Relaxed structures from a DFT study of Ru(C2H4) adsorbed on Ru(10-11)

They can include metastable forms and reference structures, such as a clean host or a free molecule. Learned potentials proposed many of the starting structures, and made any amorphous part.

A slab (C2H4Ru57), relaxed in rev-vdW-DF2 with the first 28 atoms held:
63
Lattice="9.7555 0 0 -4.8777 9.4871 0 0 0 22.5" pbc="T T F"
Ru 3.493 0 6
Ru 8.371 1.355 6
Ru 3.493 2.711 6
Ru -1.385 4.066 6
Ru 3.493 5.421 6
Ru -1.385 6.777 6
Ru 3.493 8.132 6
Ru 0.866 0 6.343
Ru 5.743 1.355 6.343
Ru 0.866 2.711 6.343
Ru 5.744 4.066 6.343
Ru 0.866 5.421 6.343
Ru 5.744 6.777 6.343
Ru 0.866 8.132 6.343
Ru 7.241 0 8.058
Ru 2.363 1.355 8.058
Ru 7.241 2.711 8.058
Ru 2.363 4.066 8.058
Ru -2.515 5.421 8.058
Ru 2.363 6.777 8.058
Ru -2.515 8.132 8.058
Ru 4.614 0 8.401
Ru -0.264 1.355 8.401
Ru 4.614 2.711 8.401
Ru -0.264 4.066 8.401
Ru 4.614 5.421 8.401
Ru -0.264 6.777 8.401
Ru 4.614 8.132 8.401
Ru 1.216 0.015 10.15
Ru 6.115 1.353 10.129
Ru 6.112 4.072 10.146
Ru 6.115 6.792 10.127
Ru 1.215 8.133 10.148
Ru 1.229 2.722 10.156
Ru 1.229 5.424 10.156
Ru 8.351 0.004 10.489
Ru 3.469 1.361 10.479
Ru 8.35 2.713 10.488
Ru 3.48 4.072 10.496
Ru -1.406 5.43 10.49
Ru 3.468 6.782 10.48
Ru -1.406 8.14 10.487
Ru 5.016 0.003 12.135
Ru 0.139 1.368 12.144
Ru 0.131 4.069 12.128
Ru 0.133 6.775 12.144
Ru 5.011 8.14 12.136
Ru 4.997 2.655 12.178
Ru 4.997 5.484 12.181
Ru 2.334 0.011 12.425
Ru 7.223 1.35 12.428
Ru 7.21 4.072 12.448
Ru -2.537 6.799 12.429
Ru 2.331 8.132 12.422
Ru 2.378 2.666 12.512
Ru 2.371 5.479 12.516
Ru 3.99 4.091 13.93
H 1.898 5.175 15.439
H 1.795 3.341 15.476
C 2.437 4.224 15.482
C 3.745 4.163 16.027
H 4.227 5.071 16.406
H 4.119 3.225 16.453

A slab (C2H4Ru57), relaxed in rev-vdW-DF2 with the first 28 atoms held:
63
Lattice="9.7555 0 0 -4.8777 9.4871 0 0 0 22.5" pbc="T T F"
Ru 3.493 0 6
Ru 8.371 1.355 6
Ru 3.493 2.711 6
Ru -1.385 4.066 6
Ru 3.493 5.421 6
Ru -1.385 6.777 6
Ru 3.493 8.132 6
Ru 0.866 0 6.343
Ru 5.743 1.355 6.343
Ru 0.866 2.711 6.343
Ru 5.744 4.066 6.343
Ru 0.866 5.421 6.343
Ru 5.744 6.777 6.343
Ru 0.866 8.132 6.343
Ru 7.241 0 8.058
Ru 2.363 1.355 8.058
Ru 7.241 2.711 8.058
Ru 2.363 4.066 8.058
Ru -2.515 5.421 8.058
Ru 2.363 6.777 8.058
Ru -2.515 8.132 8.058
Ru 4.614 0 8.401
Ru -0.264 1.355 8.401
Ru 4.614 2.711 8.401
Ru -0.264 4.066 8.401
Ru 4.614 5.421 8.401
Ru -0.264 6.777 8.401
Ru 4.614 8.132 8.401
Ru 6.115 1.371 10.127
Ru 1.215 2.712 10.148
Ru 6.094 4.081 10.15
Ru 1.238 5.419 10.129
Ru 1.234 8.138 10.146
Ru 1.229 0.003 10.156
Ru 6.107 6.788 10.155
Ru 8.349 0.008 10.49
Ru 3.468 1.361 10.479
Ru 8.349 2.719 10.487
Ru 3.474 4.07 10.489
Ru -1.409 5.427 10.479
Ru 3.472 6.779 10.488
Ru -1.398 8.138 10.496
Ru 0.133 1.354 12.144
Ru 5.011 2.719 12.136
Ru 0.138 4.069 12.135
Ru 5.016 5.434 12.144
Ru 5.009 8.135 12.128
Ru 4.997 0.064 12.181
Ru 0.119 6.72 12.178
Ru 7.218 1.377 12.429
Ru 2.331 2.711 12.422
Ru 7.212 4.077 12.425
Ru 2.345 5.416 12.428
Ru 2.332 8.138 12.447
Ru 2.37 0.058 12.515
Ru -2.499 6.732 12.511
Ru -0.888 8.16 13.929
H -2.969 9.276 15.432
H -3.092 7.444 15.48
C -2.439 8.32 15.479
C -1.133 8.249 16.025
H -0.641 9.154 16.398
H -0.769 7.31 16.458

A slab (C2H4Ru57), relaxed in rev-vdW-DF2 with the first 28 atoms held:
63
Lattice="9.7555 0 0 -4.8777 9.4871 0 0 0 22.5" pbc="T T F"
Ru 3.493 0 6
Ru 8.371 1.355 6
Ru 3.493 2.711 6
Ru -1.385 4.066 6
Ru 3.493 5.421 6
Ru -1.385 6.777 6
Ru 3.493 8.132 6
Ru 0.866 0 6.343
Ru 5.743 1.355 6.343
Ru 0.866 2.711 6.343
Ru 5.744 4.066 6.343
Ru 0.866 5.421 6.343
Ru 5.744 6.777 6.343
Ru 0.866 8.132 6.343
Ru 7.241 0 8.058
Ru 2.363 1.355 8.058
Ru 7.241 2.711 8.058
Ru 2.363 4.066 8.058
Ru -2.515 5.421 8.058
Ru 2.363 6.777 8.058
Ru -2.515 8.132 8.058
Ru 4.614 0 8.401
Ru -0.264 1.355 8.401
Ru 4.614 2.711 8.401
Ru -0.264 4.066 8.401
Ru 4.614 5.421 8.401
Ru -0.264 6.777 8.401
Ru 4.614 8.132 8.401
Ru 1.23 0.006 10.136
Ru 6.092 1.358 10.141
Ru 1.219 2.723 10.149
Ru 6.119 4.066 10.121
Ru 1.231 5.427 10.16
Ru 6.111 6.786 10.153
Ru 1.231 8.139 10.164
Ru 8.352 0.004 10.482
Ru 3.467 1.363 10.484
Ru 8.353 2.71 10.485
Ru 3.478 4.071 10.473
Ru -1.395 5.427 10.487
Ru 3.47 6.781 10.493
Ru -1.394 8.14 10.485
Ru 4.989 0.015 12.143
Ru 0.133 1.352 12.143
Ru 5.007 2.729 12.136
Ru 0.12 4.066 12.145
Ru 0.153 6.772 12.138
Ru 5.035 5.413 12.171
Ru 5.003 8.128 12.193
Ru 2.33 0.007 12.428
Ru 7.199 1.378 12.408
Ru 2.333 2.71 12.424
Ru 7.218 4.066 12.425
Ru -2.514 6.784 12.438
Ru 2.387 5.324 12.518
Ru 2.358 8.255 12.525
Ru 3.678 6.78 13.942
H 1.545 8.251 15.24
C 2.635 8.252 15.308
H 3.106 9.236 15.277
C 3.296 7.178 15.967
H 2.713 6.352 16.388
H 4.266 7.36 16.445

A slab (C2H4Ru57), relaxed in rev-vdW-DF2 with the first 28 atoms held:
63
Lattice="9.7555 0 0 -4.8777 9.4871 0 0 0 22.5" pbc="T T F"
Ru 3.493 0 6
Ru 8.371 1.355 6
Ru 3.493 2.711 6
Ru -1.385 4.066 6
Ru 3.493 5.421 6
Ru -1.385 6.777 6
Ru 3.493 8.132 6
Ru 0.866 0 6.343
Ru 5.743 1.355 6.343
Ru 0.866 2.711 6.343
Ru 5.744 4.066 6.343
Ru 0.866 5.421 6.343
Ru 5.744 6.777 6.343
Ru 0.866 8.132 6.343
Ru 7.241 0 8.058
Ru 2.363 1.355 8.058
Ru 7.241 2.711 8.058
Ru 2.363 4.066 8.058
Ru -2.515 5.421 8.058
Ru 2.363 6.777 8.058
Ru -2.515 8.132 8.058
Ru 4.614 0 8.401
Ru -0.264 1.355 8.401
Ru 4.614 2.711 8.401
Ru -0.264 4.066 8.401
Ru 4.614 5.421 8.401
Ru -0.264 6.777 8.401
Ru 4.614 8.132 8.401
Ru 1.235 2.717 10.146
Ru 1.236 5.436 10.127
Ru 6.092 6.777 10.147
Ru -3.64 9.486 10.129
Ru 6.108 1.367 10.157
Ru 6.107 4.069 10.158
Ru 1.215 8.146 10.15
Ru 8.347 0.007 10.479
Ru 3.475 1.358 10.488
Ru 8.356 2.718 10.495
Ru 3.472 4.076 10.488
Ru -1.409 5.426 10.48
Ru 3.47 6.785 10.486
Ru -1.403 8.135 10.489
Ru 5.015 0.012 12.144
Ru 5.012 2.712 12.128
Ru 5.005 5.424 12.143
Ru 0.132 6.782 12.137
Ru 5.015 8.139 12.134
Ru 0.123 1.306 12.172
Ru 0.123 4.112 12.186
Ru 2.338 2.713 12.446
Ru 2.338 5.441 12.428
Ru -2.55 6.779 12.42
Ru 2.334 8.14 12.425
Ru -2.533 9.481 12.428
Ru 7.262 1.302 12.509
Ru 7.24 4.131 12.524
Ru -0.929 2.78 13.934
H 6.842 4.251 15.31
C 7.259 3.245 15.421
H 6.513 2.449 15.461
C -1.215 3.066 16.005
H -0.631 3.934 16.327
H -0.977 2.126 16.517

A slab (C2H4Ru57), relaxed in rev-vdW-DF2 with the first 28 atoms held:
63
Lattice="9.7555 0 0 -4.8777 9.4871 0 0 0 22.5" pbc="T T F"
Ru 3.493 0 6
Ru 8.371 1.355 6
Ru 3.493 2.711 6
Ru -1.385 4.066 6
Ru 3.493 5.421 6
Ru -1.385 6.777 6
Ru 3.493 8.132 6
Ru 0.866 0 6.343
Ru 5.743 1.355 6.343
Ru 0.866 2.711 6.343
Ru 5.744 4.066 6.343
Ru 0.866 5.421 6.343
Ru 5.744 6.777 6.343
Ru 0.866 8.132 6.343
Ru 7.241 0 8.058
Ru 2.363 1.355 8.058
Ru 7.241 2.711 8.058
Ru 2.363 4.066 8.058
Ru -2.515 5.421 8.058
Ru 2.363 6.777 8.058
Ru -2.515 8.132 8.058
Ru 4.614 0 8.401
Ru -0.264 1.355 8.401
Ru 4.614 2.711 8.401
Ru -0.264 4.066 8.401
Ru 4.614 5.421 8.401
Ru -0.264 6.777 8.401
Ru 4.614 8.132 8.401
Ru 6.108 4.072 10.136
Ru 1.215 5.424 10.141
Ru 6.097 6.789 10.149
Ru 1.241 8.132 10.122
Ru 1.231 0.006 10.16
Ru 6.111 1.365 10.154
Ru 1.231 2.717 10.164
Ru 8.36 0.005 10.487
Ru 3.47 1.36 10.492
Ru -1.394 2.718 10.485
Ru 3.474 4.07 10.482
Ru -1.411 5.428 10.484
Ru 3.476 6.776 10.484
Ru -1.4 8.137 10.473
Ru 0.152 1.351 12.138
Ru 0.112 4.081 12.143
Ru 5.01 5.418 12.143
Ru 0.129 6.794 12.136
Ru 4.998 8.132 12.145
Ru 5.003 2.707 12.193
Ru 0.158 9.48 12.17
Ru 7.241 1.363 12.438
Ru 7.208 4.073 12.428
Ru 2.322 5.444 12.409
Ru -2.545 6.776 12.424
Ru 2.34 8.132 12.425
Ru 2.358 2.833 12.524
Ru -2.49 9.39 12.517
Ru 3.678 1.357 13.942
H 1.549 2.831 15.243
C 2.639 2.828 15.315
H 3.115 3.81 15.286
C 3.296 1.749 15.968
H 2.711 0.923 16.387
H 4.268 1.925 16.446
